Relaxed crystal structures

TaSe2 (P63/mmc), relaxed in optB86b-vdW:
{"group": "P6_3/mmc", "cell": {"a": 3.444, "c": 12.988}, "sites": [["Ta", "2c", "1/3", "2/3", 0.25], ["Se", "4f", "1/3", "2/3", 0.6205]]}

TaB2 (P6/mmm), relaxed in optB86b-vdW:
{"group": "P6/mmm", "cell": {"a": 3.093, "c": 3.32}, "sites": [["Ta", "1a", 0, 0, 0], ["B", "2d", "1/3", "2/3", 0.5]]}

TaB2 (P6/mmm), relaxed in r2SCAN+rVV10:
{"group": "P6/mmm", "cell": {"a": 3.087, "c": 3.302}, "sites": [["Ta", "1a", 0, 0, 0], ["B", "2d", "1/3", "2/3", 0.5]]}

TaMo2 (I4/mmm), relaxed in optB86b-vdW:
{"group": "I4/mmm", "cell": {"a": 3.184, "c": 9.61}, "sites": [["Ta", "2a", 0, 0, 0], ["Mo", "4e", 0, 0, 0.3296]]}

TaSb2 (C2/m), relaxed in optB86b-vdW:
{"group": "C2/m", "cell": {"a": 10.304, "b": 3.668, "c": 8.339, "beta": 120.53}, "sites": [["Ta", "4i", 0.1507, 0, 0.1882], ["Sb", "4i", 0.148, 0, 0.5348], ["Sb", "4i", 0.4056, 0, 0.1133]]}

TaGe2 (P6222), relaxed in optB86b-vdW:
{"group": "P6_222", "cell": {"a": 4.975, "c": 6.762}, "sites": [["Ta", "3c", 0.5, 0, 0], ["Ge", "6i", 0.1643, 0.3286, 0]]}

TaGa2 (Cmcm), relaxed in optB86b-vdW:
{"group": "Cmcm", "cell": {"a": 3.809, "b": 13.622, "c": 3.73}, "sites": [["Ta", "4c", 0, 0.0905, 0.25], ["Ga", "4c", 0, 0.4308, 0.25], ["Ga", "4c", 0, 0.7521, 0.25]]}

TaGa2 (Cmmm), relaxed in optB86b-vdW:
{"group": "Cmmm", "cell": {"a": 13.218, "b": 3.823, "c": 3.823}, "sites": [["Ta", "4g", 0.3546, 0, 0], ["Ga", "4h", 0.1826, 0, 0.5], ["Ga", "2c", 0.5, 0, 0.5], ["Ga", "2a", 0, 0, 0]]}

Ta5B12 (R-3m), no spin, relaxed in optB86b-vdW:
{"group": "R-3m", "cell": {"a": 5.298, "c": 19.772}, "sites": [["Ta", "3b", 0, 0, 0.5], ["Ta", "6c", 0, 0, 0.3331], ["Ta", "6c", 0, 0, 0.1663], ["B", "36i", 0.329, -0.0005, 0.0818]]}
